Relaxed crystal structures

NaNiZr2F11 (C2/m), relaxed in PBE:
{"group": "C2/m", "cell": {"a": 9.175, "b": 6.771, "c": 7.832, "beta": 116.04}, "sites": [["Na", "2a", 0, 0, 0], ["Ni", "2c", 0, 0, 0.5], ["Zr", "4i", 0.4915, 0, 0.7618], ["F", "2d", 0, 0.5, 0.5], ["F", "4g", 0, 0.3285, 0], ["F", "4i", 0.2443, 0, 0.6474], ["F", "4i", 0.271, 0, 0.1127], ["F", "8j", 0.0172, 0.204, 0.3144]]}

NiMnF4 (Cmmm), relaxed in PBE:
{"group": "Cmmm", "cell": {"a": 6.813, "b": 6.836, "c": 3.198}, "sites": [["Mn", "2a", 0, 0, 0], ["Ni", "2c", 0.5, 0, 0.5], ["F", "4g", 0.3077, 0, 0], ["F", "4j", 0, 0.2024, 0.5]]}

MnF2 (P42/mnm), relaxed in PBE:
{"group": "P4_2/mnm", "cell": {"a": 4.937, "c": 3.321}, "sites": [["Mn", "2a", 0, 0, 0], ["F", "4f", 0.3035, 0.3035, 0]]}

MgNiMn2F8 (Immm), relaxed in PBE:
{"group": "Immm", "cell": {"a": 6.843, "b": 6.841, "c": 6.389}, "sites": [["Ni", "2a", 0, 0, 0], ["Mg", "2c", 0.5, 0.5, 0], ["Mn", "4j", 0.5, 0, 0.2501], ["F", "8m", 0.1903, 0, 0.2522], ["F", "4g", 0, 0.2968, 0], ["F", "4h", 0, 0.2946, 0.5]]}

LiNiFeF6 (P42nm), relaxed in PBE:
{"group": "P4_2nm", "cell": {"a": 4.713, "c": 9.183}, "sites": [["Li", "2a", 0, 0, 0], ["Ni", "2a", 0, 0, 0.329], ["Fe", "2a", 0, 0, 0.6665], ["F", "4c", 0.3089, 0.3089, 0.0014], ["F", "4c", 0.3014, 0.3014, 0.3233], ["F", "4c", 0.2961, 0.2961, 0.6683]]}

NiFe2F8 (Immm), relaxed in PBE:
{"group": "Immm", "cell": {"a": 6.564, "b": 6.771, "c": 6.24}, "sites": [["Ni", "2a", 0, 0, 0], ["Fe", "4j", 0.5, 0, 0.2388], ["F", "8m", 0.2108, 0, 0.2271], ["F", "4g", 0, 0.3116, 0], ["F", "4h", 0, 0.3088, 0.5]]}

MgNiMn2F8 (P2), relaxed in PBE:
{"group": "P2", "cell": {"a": 4.809, "b": 5.799, "c": 5.285, "beta": 91.47}, "sites": [["Ni", "1a", 0, 0.165, 0], ["Mg", "1b", 0, 0.8682, 0.5], ["Mn", "1c", 0.5, 0.6825, 0], ["Mn", "1d", 0.5, 0.3529, 0.5], ["F", "2e", 0.2646, 0.3987, 0.1596], ["F", "2e", 0.2649, 0.6424, 0.657], ["F", "2e", 0.2213, 0.1303, 0.6744], ["F", "2e", 0.2234, 0.9067, 0.1802]]}
